Relaxed structures from a DFT study of interstitial O in amorphous Ga-Zn oxide (Ga:Zn = 1:2)

They can include metastable forms and reference structures, such as a clean host or a free molecule. Learned potentials proposed many of the starting structures, and made any amorphous part.

A periodic cell (Ga24O85Zn48), relaxed in r2SCAN:
157
Lattice="12.448 0 0 0 12.448 0 0 0 12.448" pbc="T T T"
Zn 0.078 10.435 0.041
O 6.457 0.033 0.061
Zn 8.955 2.735 0.239
O 11.531 12.099 0.223
Ga 8.306 12.256 0.177
Zn 6.414 4.344 0.328
O 10.832 5.951 0.272
Ga 11.777 4.393 0.398
Ga 9.018 5.804 0.368
Zn 9.371 9.032 0.37
Zn 11.912 7.489 0.628
O 2.921 12.333 0.724
O 10.83 2.894 0.755
Ga 2.49 1.65 0.889
Zn 12.019 1.4 0.976
O 7.098 2.661 0.983
O 2.661 7.531 1.067
Zn 7.034 7.796 1.128
O 5.642 9.147 1.073
O 4.075 2.52 1.209
Zn 5.623 1.301 1.283
O 6.067 6.027 1.303
Zn 4.476 7.127 1.366
O 0.669 4.852 1.587
Zn 2.325 10.626 1.576
O 9.018 12.077 1.814
O 8.583 8.5 2.054
O 0.435 10.517 2.056
Zn 10.857 11.488 2.145
O 1.21 1.968 2.241
O 8.764 5.288 2.156
Zn 1.634 6.527 2.313
O 12.306 7.671 2.514
Ga 5.117 9.623 2.791
Zn 7.378 2.529 2.922
O 3.626 10.633 2.923
Zn 6.987 5.458 2.959
O 6.376 0.847 3.089
Zn 4.274 3.242 3.09
Ga 1.061 3.773 3.061
O 11.505 0.65 3.207
O 9.227 2.468 3.205
O 2.78 4.491 3.243
Zn 7.708 11.852 3.181
O 4.725 7.856 3.255
Zn 9.794 4.274 3.447
Ga 12.302 9.359 3.353
O 10.604 10.053 3.514
O 6.536 10.424 3.562
O 6.098 3.856 3.688
Ga 0.743 1.03 3.82
Ga 8.745 8.293 3.824
O 11.731 4.458 3.972
Zn 11.746 6.399 3.968
Zn 3.505 12.116 4.098
Ga 10.085 1.272 4.226
O 3.914 1.701 4.31
O 1.456 6.608 4.35
O 7.303 6.904 4.287
O 10.094 7.213 4.598
O 1.618 12.149 4.592
O 1.101 2.654 4.689
Ga 5.567 7.389 4.815
O 9.016 12.322 4.805
Zn 5.673 0.98 4.902
Zn 2.929 5.463 4.894
O 0.525 9.379 5.103
Zn 9.861 10.6 5.214
O 8.647 4.292 5.338
O 8.33 9.351 5.263
Zn 6.776 3.679 5.533
O 4.691 5.953 5.541
Zn 6.473 10.373 5.475
Zn 8.624 6.154 5.628
O 4.766 11.769 5.617
Zn 2.796 2.376 5.749
Zn 12.06 3.507 5.651
O 10.75 2.038 5.776
Ga 1.101 7.755 5.766
O 5.466 8.778 5.955
O 6.946 1.739 6.15
Zn 0.895 11.18 6.08
O 12.16 6.834 6.546
Zn 10.624 7.961 6.466
Zn 8.372 0.456 6.587
O 2.915 4.246 6.587
Zn 9.509 3.302 6.82
Zn 3.85 9.29 6.755
O 2.531 7.822 6.902
O 10.305 9.822 6.991
O 7.459 11.19 7.038
Ga 3.748 12.095 7.134
O 2.702 1.163 7.224
Ga 4.523 5.111 7.178
O 8.862 7.254 7.171
O 2.459 10.693 7.178
O 5.904 3.973 7.273
Zn 8.275 9.175 7.298
O 11.995 12.124 7.298
O 12.427 3.093 7.492
Ga 11.472 1.451 7.773
O 9.495 1.487 7.921
Zn 6.053 2.164 7.908
O 10.118 4.726 7.934
Zn 1.681 3.851 8.019
Zn 11.813 5.727 8.157
O 4.855 10.274 8.19
O 5.081 0.498 8.278
Ga 11.23 10.739 8.293
Ga 6.218 11.462 8.358
Ga 2.536 7.095 8.569
O 4.114 6.126 8.659
Ga 9.218 6.17 8.656
O 1.246 5.768 8.917
O 12.424 9.636 9.129
Zn 1.756 10.328 9.069
Zn 2.921 1.197 9.165
O 7.887 9.104 9.253
O 7.605 5.899 9.432
O 10.754 6.928 9.357
Zn 8.597 1.236 9.604
O 2.13 2.923 9.634
O 11.778 1.445 9.698
O 6.967 2.292 9.659
O 10.116 11.331 9.665
O 2.671 8.518 9.785
Zn 4.456 9.45 9.838
O 7.303 11.992 9.759
O 2.158 11.992 9.907
Zn 7.203 4.163 10.133
Ga 8.493 10.577 10.102
Zn 11.692 8.254 10.306
Zn 7.367 7.555 10.371
Ga 0.564 2.519 10.525
Zn 4.456 5.788 10.56
Zn 5.922 0.881 10.707
Ga 1.244 5.505 10.817
O 5.528 8.193 10.841
Zn 10.927 0.211 10.933
O 4.036 1.327 10.939
O 4.677 10.953 11.017
O 12.4 4.224 11.07
O 5.452 4.254 11.091
Zn 3.727 3.243 11.239
O 2.859 5.004 11.419
O 0.781 7.22 11.435
Ga 3.2 11.951 11.399
O 9.135 1.041 11.504
O 4.462 7.457 11.597
O 8.34 4.41 11.822
Ga 2.398 8.214 11.781
O 8.262 10.465 11.943
O 1.108 1.842 12.125
O 8.32 7.399 12.1
O 11.177 9.035 12.104
O 1.967 9.989 12.121
Zn 5.99 10.54 12.317

A periodic cell (Ga24O85Zn48), relaxed in HSE06:
157
Lattice="12.448 0 0 0 12.448 0 0 0 12.448" pbc="T T T"
O 6.464 0.037 0.053
Zn 0.067 10.433 0.064
Zn 8.955 2.737 0.22
O 11.533 12.107 0.227
Ga 8.307 12.254 0.17
Zn 6.417 4.351 0.317
O 10.825 5.942 0.286
Ga 11.777 4.393 0.398
Ga 9.015 5.798 0.377
Zn 9.355 9.029 0.366
Zn 11.896 7.482 0.639
O 10.83 2.895 0.744
O 2.912 12.338 0.709
Ga 2.482 1.646 0.903
Zn 12.023 1.407 0.97
O 7.098 2.666 0.975
O 2.663 7.506 1.051
Zn 7.039 7.792 1.135
O 5.657 9.153 1.08
O 4.066 2.512 1.205
Zn 5.631 1.307 1.277
O 6.075 6.023 1.307
Zn 4.489 7.144 1.346
O 0.661 4.848 1.591
Zn 2.335 10.618 1.551
O 9.015 12.069 1.801
O 8.588 8.492 2.063
O 0.449 10.53 2.067
O 1.201 1.962 2.245
O 8.762 5.28 2.16
Zn 10.859 11.503 2.159
Zn 1.634 6.528 2.314
O 12.319 7.68 2.522
Ga 5.126 9.624 2.793
Zn 7.381 2.534 2.908
O 3.639 10.637 2.896
Zn 6.984 5.452 2.961
O 6.38 0.854 3.079
Zn 4.271 3.242 3.084
Ga 1.05 3.774 3.06
O 11.502 0.653 3.228
O 9.226 2.47 3.218
O 2.767 4.483 3.25
O 4.735 7.857 3.239
Zn 7.711 11.861 3.174
Ga 12.317 9.37 3.354
Zn 9.795 4.271 3.457
O 10.627 10.063 3.517
O 6.535 10.437 3.561
O 6.098 3.849 3.69
Ga 0.739 1.028 3.822
Ga 8.732 8.268 3.826
O 11.734 4.468 3.975
Zn 11.761 6.41 3.984
Zn 3.499 12.102 4.084
Ga 10.08 1.277 4.235
O 3.911 1.703 4.302
O 7.292 6.897 4.293
O 1.465 6.628 4.359
O 10.087 7.2 4.592
O 1.624 12.168 4.61
O 1.091 2.653 4.676
Ga 5.553 7.386 4.804
O 9.017 12.325 4.806
Zn 5.668 0.979 4.884
Zn 2.921 5.464 4.892
O 0.545 9.392 5.101
Zn 9.853 10.595 5.2
O 8.338 9.334 5.259
O 8.634 4.291 5.362
Zn 6.771 3.669 5.541
O 4.68 5.962 5.542
Zn 6.487 10.354 5.468
Zn 12.058 3.488 5.646
Zn 8.617 6.155 5.632
O 4.753 11.777 5.606
Zn 2.79 2.4 5.724
O 10.736 2.044 5.778
Ga 1.116 7.774 5.771
O 5.444 8.786 5.911
O 6.931 1.727 6.15
Zn 0.913 11.182 6.092
Zn 10.614 7.968 6.446
O 12.166 6.862 6.534
Zn 8.362 0.452 6.583
O 2.898 4.258 6.585
Zn 9.517 3.308 6.835
Zn 3.869 9.303 6.789
O 2.521 7.855 6.928
O 10.311 9.831 6.986
O 7.452 11.182 7.033
Ga 3.729 12.15 7.09
O 2.707 1.212 7.22
Ga 4.508 5.111 7.17
O 8.872 7.251 7.172
O 2.488 10.731 7.206
O 5.865 3.952 7.264
Zn 8.291 9.175 7.306
O 12 12.127 7.309
O 12.429 3.072 7.487
Ga 11.473 1.447 7.787
O 9.502 1.481 7.92
Zn 6.039 2.143 7.901
O 10.138 4.741 7.93
Zn 1.671 3.844 8.022
Zn 11.819 5.773 8.153
O 4.925 10.165 8.226
O 5.063 0.457 8.259
Ga 11.227 10.742 8.292
Ga 6.201 11.428 8.346
O 4.106 6.123 8.649
Ga 2.538 7.097 8.575
Ga 9.232 6.174 8.653
O 1.247 5.773 8.916
O 12.422 9.654 9.138
Zn 1.758 10.337 9.09
Zn 2.894 1.196 9.165
O 7.93 9.095 9.262
O 7.626 5.896 9.429
O 10.754 6.944 9.359
Zn 8.59 1.223 9.594
O 6.967 2.286 9.639
O 2.118 2.921 9.641
O 11.78 1.448 9.708
O 10.113 11.335 9.66
O 7.291 11.979 9.738
O 2.671 8.499 9.812
Zn 4.46 9.425 9.882
O 2.157 12.001 9.927
Zn 7.199 4.163 10.13
Ga 8.492 10.583 10.096
Zn 11.693 8.266 10.316
Zn 7.38 7.55 10.373
Ga 0.557 2.525 10.535
Zn 4.446 5.776 10.55
Zn 5.939 0.877 10.698
Ga 1.236 5.503 10.81
Zn 10.922 0.207 10.935
O 4.052 1.329 10.923
O 5.539 8.169 10.877
O 4.667 10.945 11.035
O 5.451 4.248 11.083
O 12.398 4.227 11.075
Zn 3.725 3.244 11.238
O 2.849 5.003 11.4
O 0.767 7.206 11.438
Ga 3.229 11.993 11.389
O 9.128 1.035 11.496
O 4.501 7.436 11.589
O 8.338 4.414 11.821
Ga 2.37 8.2 11.79
O 8.262 10.471 11.933
O 1.116 1.868 12.134
O 8.323 7.389 12.11
O 11.17 9.03 12.121
O 1.942 9.961 12.128
Zn 5.995 10.542 12.318

A periodic cell (Ga24O84Zn48), relaxed in r2SCAN:
156
Lattice="12.448 0 0 0 12.448 0 0 0 12.448" pbc="T T T"
O 6.48 0.064 0.081
Zn 12.427 10.484 0.071
Zn 8.975 2.754 0.222
O 11.489 12.158 0.234
Ga 8.338 12.28 0.191
Zn 6.402 4.318 0.292
O 10.813 5.936 0.294
Ga 11.802 4.411 0.399
Ga 8.998 5.792 0.361
Zn 9.324 9.037 0.388
O 10.851 2.91 0.747
Zn 11.796 7.511 0.681
O 2.987 12.361 0.702
Ga 2.529 1.675 0.879
O 2.719 7.495 0.936
Zn 12.051 1.427 0.981
O 7.123 2.668 0.983
Zn 6.982 7.784 0.992
O 5.578 9.121 1.052
O 4.101 2.546 1.226
Zn 5.636 1.331 1.303
O 6.035 6.005 1.28
Zn 4.473 7.093 1.413
Zn 2.298 10.694 1.538
O 0.7 4.879 1.579
O 9.023 12.094 1.837
O 8.495 8.505 2.039
O 8.744 5.273 2.15
O 0.418 10.593 2.089
O 1.23 1.97 2.239
Zn 10.858 11.524 2.188
Zn 1.639 6.582 2.281
O 12.344 7.706 2.526
Ga 5.085 9.609 2.784
Zn 7.414 2.555 2.921
Zn 6.976 5.475 2.949
O 3.595 10.631 2.892
O 6.408 0.868 3.088
Zn 4.297 3.271 3.087
Ga 1.079 3.797 3.054
O 9.259 2.488 3.231
O 2.797 4.517 3.237
Zn 7.709 11.85 3.195
O 11.518 0.661 3.254
O 4.678 7.844 3.259
Zn 9.819 4.303 3.441
Ga 12.322 9.4 3.372
O 10.605 10.049 3.52
O 6.5 10.438 3.538
O 6.114 3.862 3.691
Ga 0.761 1.046 3.834
Ga 8.712 8.305 3.805
O 11.751 4.502 3.98
Zn 3.518 12.126 4.048
Zn 11.794 6.447 4.064
Ga 10.09 1.283 4.264
O 3.925 1.717 4.292
O 1.535 6.7 4.334
O 7.282 6.921 4.277
O 10.072 7.224 4.565
O 1.105 2.689 4.672
O 1.66 12.203 4.653
Ga 5.552 7.405 4.819
O 9.019 12.326 4.831
Zn 5.685 0.996 4.881
Zn 2.954 5.504 4.878
O 0.565 9.428 5.118
O 8.327 9.377 5.25
Zn 9.874 10.602 5.222
O 8.632 4.291 5.352
Zn 6.773 3.662 5.548
O 4.716 5.953 5.545
Zn 6.477 10.383 5.459
Zn 8.614 6.159 5.603
O 4.761 11.792 5.582
Zn 2.814 2.46 5.7
Zn 12.075 3.534 5.658
O 10.78 2.053 5.798
Ga 1.163 7.81 5.782
O 5.425 8.823 5.906
Zn 0.942 11.186 6.117
O 6.947 1.708 6.16
O 12.171 6.845 6.428
Zn 10.616 7.975 6.44
Zn 8.337 0.402 6.625
O 2.892 4.294 6.564
Zn 9.514 3.304 6.822
Zn 3.925 9.299 6.933
O 2.505 7.911 7.014
O 10.334 9.835 6.999
Ga 3.707 12.22 7.026
O 8.861 7.273 7.133
O 7.397 11.152 7.078
O 2.73 1.3 7.226
Ga 4.525 5.098 7.176
O 2.544 10.759 7.247
O 5.844 3.889 7.259
Zn 8.28 9.193 7.309
O 12.037 12.129 7.32
O 0.016 3.091 7.493
Ga 11.491 1.459 7.761
O 9.507 1.472 7.912
Zn 6.024 2.075 7.9
O 10.167 4.758 7.874
Zn 1.705 3.854 8.022
Zn 11.849 5.769 8.09
O 5.037 0.372 8.266
Ga 11.27 10.739 8.312
O 5.005 9.919 8.441
Ga 6.145 11.315 8.441
O 4.141 6.105 8.645
Ga 9.248 6.19 8.611
Ga 2.58 7.064 8.625
O 1.237 5.774 8.901
Zn 1.836 10.338 9.136
Zn 2.967 1.203 9.168
O 0.036 9.66 9.167
O 10.785 6.984 9.264
O 7.996 9.078 9.276
O 7.655 5.875 9.38
Zn 8.597 1.205 9.579
O 6.976 2.283 9.622
O 11.807 1.469 9.694
O 2.184 2.952 9.662
O 10.139 11.342 9.675
O 7.288 11.972 9.763
O 2.209 12.023 9.939
O 2.719 8.4 9.956
Zn 7.211 4.166 10.085
Zn 4.679 9.121 10.139
Ga 8.512 10.579 10.117
Zn 7.325 7.532 10.339
Zn 11.643 8.283 10.309
Ga 0.596 2.53 10.528
Zn 4.653 5.998 10.617
Zn 6.002 0.936 10.742
Ga 1.267 5.545 10.803
Zn 10.932 0.251 10.922
O 4.109 1.355 10.92
O 5.466 4.279 11.045
O 5.506 7.647 10.988
Zn 3.74 3.357 11.076
O 0.015 4.237 11.088
O 4.678 10.819 11.098
O 2.958 5.203 11.306
Ga 3.321 11.998 11.376
O 9.129 1.059 11.489
O 0.634 7.198 11.462
O 8.335 4.404 11.799
Ga 2.149 8.257 11.794
O 8.255 10.492 11.963
O 1.141 1.859 12.127
O 8.354 7.389 12.075
O 11.125 9.055 12.118
O 1.826 10.013 12.148
Zn 6.02 10.598 12.415

A periodic cell (Ga24O85Zn48, charge -1, net moment 1 μB), relaxed in r2SCAN:
157
Lattice="12.448 0 0 0 12.448 0 0 0 12.448" pbc="T T T"
Zn 0.019 10.434 0.054
O 6.473 12.379 0.066
Zn 8.952 2.727 0.208
O 11.52 12.119 0.222
Ga 8.335 12.256 0.192
Zn 6.409 4.356 0.3
O 10.851 5.914 0.344
Ga 11.81 4.367 0.406
Ga 9.038 5.76 0.394
Zn 9.429 9.002 0.414
Zn 11.951 7.452 0.624
O 2.8 12.273 0.709
Ga 2.52 1.617 0.799
O 10.829 2.887 0.767
Zn 12.043 1.409 0.972
O 7.077 2.659 0.954
Zn 7.034 7.817 1.051
O 5.616 9.145 1.082
Zn 5.641 1.253 1.242
O 6.016 6.067 1.237
Zn 4.441 7.269 1.232
O 2.568 7.672 1.171
O 4.089 2.438 1.255
O 0.702 4.838 1.594
Zn 2.287 10.576 1.658
O 9.017 12.179 1.856
O 8.542 8.529 2.062
O 0.408 10.5 2.054
Zn 10.837 11.527 2.146
O 1.236 1.94 2.223
O 8.704 5.263 2.169
Zn 1.639 6.53 2.341
O 12.262 7.657 2.534
Ga 5.125 9.611 2.805
Zn 7.365 2.554 2.894
Zn 6.901 5.494 2.919
O 3.642 10.641 2.932
Ga 1.098 3.745 3.043
O 6.368 0.866 3.082
Zn 4.282 3.207 3.078
O 9.205 2.466 3.238
O 4.714 7.839 3.232
Zn 7.692 11.866 3.179
O 11.499 0.644 3.253
O 2.804 4.466 3.261
Ga 12.263 9.344 3.349
Zn 9.763 4.273 3.453
O 10.586 10.077 3.487
O 6.527 10.444 3.573
O 6.083 3.864 3.686
Ga 0.752 1.027 3.811
Ga 8.692 8.277 3.824
O 11.695 4.454 3.962
Zn 11.725 6.384 3.976
Zn 3.52 12.134 4.079
Ga 10.062 1.266 4.254
O 3.91 1.702 4.34
O 1.47 6.591 4.342
O 7.277 6.904 4.281
O 10.063 7.21 4.581
O 1.639 12.166 4.613
O 1.087 2.659 4.678
Ga 5.533 7.394 4.805
O 8.979 12.329 4.846
Zn 5.683 0.985 4.891
Zn 2.964 5.473 4.887
O 0.525 9.383 5.088
Zn 9.856 10.615 5.181
O 8.324 9.363 5.256
O 8.58 4.275 5.357
Zn 6.464 10.379 5.487
Zn 12.033 3.518 5.634
Zn 6.709 3.671 5.558
O 4.724 5.937 5.566
Zn 8.604 6.138 5.614
O 4.762 11.792 5.619
Zn 2.791 2.435 5.739
Ga 1.115 7.754 5.738
O 10.736 2.043 5.794
O 5.415 8.814 5.888
Zn 0.906 11.165 6.078
O 6.905 1.716 6.193
Zn 10.633 7.966 6.433
O 12.16 6.824 6.493
Zn 8.297 0.396 6.643
O 2.903 4.287 6.581
Zn 9.441 3.272 6.822
O 2.54 7.829 6.863
Zn 3.893 9.287 6.889
O 10.359 9.846 6.929
O 8.881 7.252 7.139
O 7.392 11.124 7.107
Ga 3.7 12.219 7.064
Ga 4.511 5.122 7.223
O 2.52 10.756 7.188
O 2.737 1.298 7.289
O 5.833 3.909 7.308
Zn 8.347 9.206 7.273
O 12.012 12.154 7.271
O 12.41 3.121 7.475
Ga 11.441 1.471 7.753
O 9.446 1.483 7.917
Zn 5.997 2.075 7.948
O 10.108 4.717 7.879
Zn 1.689 3.812 7.995
Zn 11.834 5.671 8.097
O 5.037 0.334 8.314
Ga 11.22 10.784 8.272
O 4.986 9.86 8.401
Ga 2.518 7.113 8.542
Ga 6.119 11.255 8.466
Ga 9.261 6.178 8.623
O 4.11 6.165 8.683
O 1.248 5.755 8.879
Zn 1.768 10.304 9.028
O 12.385 9.672 9.12
O 8.413 9.023 9.228
Zn 2.934 1.153 9.287
O 10.818 6.866 9.336
O 7.659 5.927 9.442
Zn 8.533 1.186 9.602
O 2.11 2.931 9.623
O 10.101 11.468 9.587
O 11.749 1.485 9.677
O 6.916 2.264 9.676
O 2.572 8.568 9.684
O 7.259 11.899 9.794
O 2.024 11.993 9.934
Zn 7.185 4.168 10.104
Zn 4.568 9.112 10.129
Ga 8.559 10.576 10.135
Zn 11.692 8.252 10.265
Zn 7.564 7.59 10.36
Ga 0.55 2.532 10.505
Zn 5.829 0.767 10.732
Zn 4.449 5.979 10.674
Ga 1.243 5.497 10.771
O 6.426 9.019 10.806
Zn 10.918 0.246 10.925
O 4.047 1.452 10.94
O 5.463 4.407 11.05
O 4.541 10.928 11.003
Zn 3.763 3.333 11.107
O 12.39 4.234 11.064
O 2.856 5.029 11.403
O 0.775 7.195 11.428
O 9.119 1.06 11.498
O 4.192 7.686 11.51
Ga 2.93 11.59 11.458
O 8.346 4.4 11.808
Ga 2.374 8.178 11.786
O 8.56 10.528 11.971
O 1.086 1.879 12.116
O 8.412 7.364 12.139
O 11.217 8.989 12.097
O 1.916 9.986 12.101
Zn 5.991 10.448 12.18

A periodic cell (Ga24O84Zn48), relaxed in r2SCAN:
156
Lattice="12.448 0 0 0 12.448 0 0 0 12.448" pbc="T T T"
O 6.459 0.057 0.072
Zn 12.425 10.475 0.077
Zn 8.988 2.749 0.232
O 11.511 12.158 0.233
Ga 8.316 12.281 0.173
Zn 6.407 4.317 0.302
O 10.819 5.937 0.296
Ga 11.81 4.414 0.398
Ga 9.005 5.792 0.367
Zn 9.327 9.044 0.391
Ga 2.596 1.652 0.745
O 10.869 2.908 0.743
Zn 11.801 7.508 0.679
O 2.914 12.301 0.701
O 2.719 7.534 0.95
Zn 12.091 1.436 0.963
O 7.135 2.668 0.993
Zn 6.979 7.79 0.974
O 5.576 9.129 1.062
Zn 5.658 1.322 1.315
O 4.119 2.498 1.29
O 6.033 6.016 1.286
Zn 4.47 7.1 1.437
O 0.72 4.885 1.564
Zn 2.252 10.742 1.719
O 9.009 12.111 1.82
O 8.488 8.51 2.036
O 0.395 10.536 2.074
O 1.283 1.966 2.188
O 8.746 5.279 2.155
Zn 10.839 11.544 2.17
Zn 1.636 6.585 2.282
O 12.326 7.687 2.53
Ga 5.111 9.616 2.798
Zn 7.42 2.562 2.932
O 3.644 10.665 2.95
Ga 1.127 3.777 3.011
Zn 6.976 5.476 2.95
O 6.414 0.876 3.117
Zn 4.3 3.249 3.117
O 11.536 0.663 3.234
O 9.27 2.486 3.219
O 2.822 4.53 3.221
Zn 7.717 11.863 3.197
O 4.678 7.86 3.273
Zn 9.83 4.3 3.43
Ga 12.271 9.369 3.377
O 10.58 10.069 3.503
O 6.52 10.446 3.555
O 6.122 3.866 3.703
Ga 0.795 1.056 3.777
Ga 8.703 8.309 3.802
O 11.758 4.491 3.962
Zn 11.797 6.426 4.082
Zn 3.559 12.162 4.106
Ga 10.107 1.282 4.249
O 1.552 6.714 4.327
O 7.285 6.924 4.278
O 3.948 1.729 4.365
O 1.131 2.683 4.645
O 10.077 7.239 4.557
O 1.666 12.195 4.603
Ga 5.559 7.41 4.826
O 9.026 12.335 4.826
Zn 5.717 1.011 4.921
Zn 2.958 5.499 4.87
O 0.543 9.433 5.107
Zn 9.864 10.608 5.219
O 8.643 4.294 5.346
O 8.328 9.375 5.255
O 4.716 5.962 5.542
Zn 6.486 10.396 5.476
Zn 12.084 3.513 5.625
Zn 6.781 3.676 5.558
Zn 8.627 6.161 5.594
O 4.783 11.815 5.649
O 10.776 2.044 5.793
Zn 2.799 2.44 5.754
Ga 1.168 7.82 5.77
O 5.446 8.826 5.918
Zn 0.927 11.211 6.078
O 6.97 1.729 6.195
O 12.173 6.844 6.4
Zn 10.62 7.982 6.432
Zn 8.362 0.417 6.629
O 2.893 4.305 6.557
Zn 9.519 3.302 6.816
Zn 3.928 9.326 6.899
O 2.495 7.949 7.016
O 10.333 9.839 6.99
O 8.87 7.271 7.129
O 7.416 11.171 7.082
Ga 3.712 12.253 7.087
Ga 4.526 5.108 7.172
O 2.538 10.78 7.198
O 2.725 1.317 7.316
O 5.85 3.908 7.264
Zn 8.285 9.19 7.306
O 12.038 12.13 7.312
O 0.012 3.09 7.465
Ga 11.489 1.463 7.759
O 9.506 1.48 7.927
Zn 6.031 2.104 7.927
O 10.179 4.755 7.864
Zn 1.702 3.84 7.999
Zn 11.857 5.766 8.065
O 5.045 0.405 8.326
Ga 11.26 10.745 8.304
O 4.987 9.978 8.413
Ga 6.161 11.349 8.437
O 4.155 6.135 8.629
Ga 9.261 6.184 8.603
Ga 2.583 7.073 8.613
O 1.235 5.795 8.883
Zn 1.803 10.336 9.012
O 0.024 9.648 9.143
Zn 2.999 1.195 9.314
O 10.798 6.981 9.251
O 7.999 9.085 9.265
O 7.674 5.875 9.381
Zn 8.565 1.212 9.59
O 2.156 2.991 9.646
O 11.799 1.477 9.686
O 6.954 2.29 9.659
O 10.145 11.341 9.678
O 7.282 11.975 9.784
O 2.181 11.969 9.935
O 2.739 8.405 9.95
Zn 7.224 4.172 10.101
Zn 4.721 9.12 10.083
Ga 8.511 10.585 10.115
Zn 7.363 7.533 10.336
Zn 11.645 8.279 10.302
Ga 0.583 2.552 10.506
Zn 4.683 6.054 10.598
Zn 5.881 0.955 10.759
Ga 1.26 5.563 10.779
Zn 10.929 0.261 10.923
O 4.056 1.52 10.99
Zn 3.75 3.452 11.026
O 5.547 7.688 10.982
O 0.012 4.258 11.084
O 5.49 4.357 11.053
O 4.625 10.781 11.106
O 2.965 5.278 11.278
O 9.134 1.059 11.492
O 0.645 7.224 11.461
Ga 3.026 11.552 11.477
O 8.35 4.401 11.809
Ga 2.185 8.243 11.777
O 8.26 10.489 11.959
O 1.136 1.853 12.089
O 8.371 7.391 12.078
O 11.136 9.056 12.115
O 1.874 10.037 12.142
Zn 5.982 10.608 12.413

A periodic cell (Ga24O85Zn48, charge -1, net moment 1 μB), relaxed in HSE06:
157
Lattice="12.448 0 0 0 12.448 0 0 0 12.448" pbc="T T T"
Zn 0.024 10.429 0.073
O 6.47 12.398 0.052
Zn 8.953 2.727 0.203
O 11.525 12.117 0.228
Ga 8.324 12.253 0.178
Zn 6.413 4.367 0.296
Ga 11.816 4.366 0.411
Ga 9.047 5.751 0.413
O 10.854 5.905 0.36
Zn 9.413 9.008 0.407
Zn 11.944 7.448 0.636
O 2.785 12.271 0.695
Ga 2.518 1.61 0.798
O 10.835 2.887 0.753
Zn 12.048 1.411 0.971
O 7.079 2.667 0.953
Zn 7.047 7.798 1.081
O 5.639 9.145 1.083
Zn 5.648 1.264 1.243
O 6.019 6.069 1.248
Zn 4.442 7.289 1.213
O 2.558 7.676 1.188
O 4.08 2.426 1.261
O 0.698 4.834 1.603
Zn 2.3 10.565 1.653
O 9.008 12.164 1.833
O 8.552 8.525 2.073
O 0.426 10.492 2.058
O 1.237 1.939 2.22
O 8.704 5.261 2.18
Zn 10.832 11.537 2.15
Zn 1.637 6.531 2.354
O 12.261 7.66 2.547
Ga 5.14 9.614 2.804
Zn 7.365 2.555 2.888
Zn 6.898 5.485 2.926
O 3.67 10.657 2.907
Ga 1.098 3.741 3.043
O 6.37 0.871 3.082
Zn 4.272 3.197 3.084
O 11.501 0.654 3.247
O 9.205 2.467 3.235
O 4.729 7.85 3.226
Zn 7.693 11.877 3.173
O 2.796 4.46 3.271
Ga 12.269 9.349 3.348
Zn 9.762 4.269 3.469
O 10.605 10.092 3.488
O 6.537 10.448 3.57
O 6.082 3.857 3.689
Ga 0.754 1.025 3.798
Ga 8.682 8.258 3.827
O 11.698 4.457 3.968
Zn 11.734 6.386 3.993
Zn 3.518 12.12 4.092
Ga 10.063 1.27 4.243
O 3.909 1.699 4.349
O 7.265 6.899 4.287
O 1.47 6.598 4.356
O 10.055 7.2 4.577
O 1.636 12.171 4.604
O 1.088 2.649 4.665
Ga 5.522 7.394 4.802
O 8.986 12.334 4.831
Zn 5.679 0.984 4.891
Zn 2.95 5.464 4.897
O 0.536 9.393 5.081
Zn 9.838 10.609 5.171
O 8.328 9.343 5.255
O 8.58 4.28 5.375
Zn 6.472 10.366 5.481
Zn 12.036 3.485 5.625
Zn 6.714 3.67 5.56
O 4.708 5.948 5.568
Zn 8.596 6.145 5.617
O 4.761 11.794 5.624
Zn 2.782 2.421 5.745
Ga 1.124 7.774 5.737
O 10.72 2.037 5.784
O 5.413 8.811 5.879
Zn 0.921 11.175 6.077
O 6.906 1.72 6.187
Zn 10.616 7.982 6.413
O 12.161 6.867 6.491
Zn 8.311 0.414 6.623
O 2.895 4.281 6.585
Zn 9.467 3.277 6.823
O 2.54 7.835 6.867
Zn 3.902 9.286 6.895
O 10.342 9.856 6.931
O 8.886 7.248 7.145
O 7.408 11.141 7.083
Ga 3.712 12.215 7.076
Ga 4.499 5.123 7.215
O 2.527 10.76 7.191
O 2.75 1.287 7.295
O 5.815 3.912 7.295
Zn 8.337 9.2 7.286
O 12.014 12.15 7.279
O 12.423 3.073 7.46
Ga 11.45 1.459 7.772
O 9.462 1.481 7.921
Zn 5.997 2.085 7.939
O 10.159 4.725 7.861
Zn 1.673 3.812 7.998
Zn 11.845 5.743 8.1
O 5.052 0.338 8.307
Ga 11.218 10.778 8.264
O 5.012 9.882 8.385
Ga 6.143 11.273 8.431
Ga 2.517 7.112 8.539
Ga 9.278 6.154 8.603
O 4.099 6.159 8.674
O 1.246 5.761 8.881
Zn 1.753 10.297 9.022
O 12.373 9.667 9.11
O 8.296 9.063 9.244
Zn 2.908 1.153 9.295
O 10.797 6.887 9.349
O 7.686 5.894 9.418
Zn 8.532 1.197 9.601
O 2.093 2.931 9.624
O 10.119 11.455 9.595
O 11.753 1.487 9.691
O 6.919 2.267 9.664
O 2.55 8.558 9.676
O 7.261 11.901 9.781
O 2.025 11.98 9.936
Zn 7.181 4.166 10.112
Zn 4.512 9.158 10.1
Ga 8.572 10.6 10.124
Zn 11.704 8.255 10.28
Zn 7.644 7.545 10.363
Ga 0.544 2.543 10.516
Zn 5.817 0.766 10.707
Zn 4.433 5.987 10.669
Ga 1.24 5.501 10.771
Zn 10.921 0.246 10.932
O 4.043 1.462 10.927
O 6.362 8.885 10.87
O 4.541 10.934 11.013
Zn 3.767 3.342 11.093
O 12.392 4.241 11.072
O 5.463 4.42 11.051
O 2.847 5.026 11.39
O 0.776 7.192 11.436
O 9.118 1.052 11.494
O 4.175 7.682 11.521
Ga 2.923 11.579 11.456
O 8.348 4.406 11.818
Ga 2.376 8.167 11.803
O 8.513 10.52 11.956
O 1.09 1.892 12.12
O 11.214 8.989 12.115
O 1.919 9.978 12.097
O 8.426 7.352 12.159
Zn 5.968 10.473 12.207
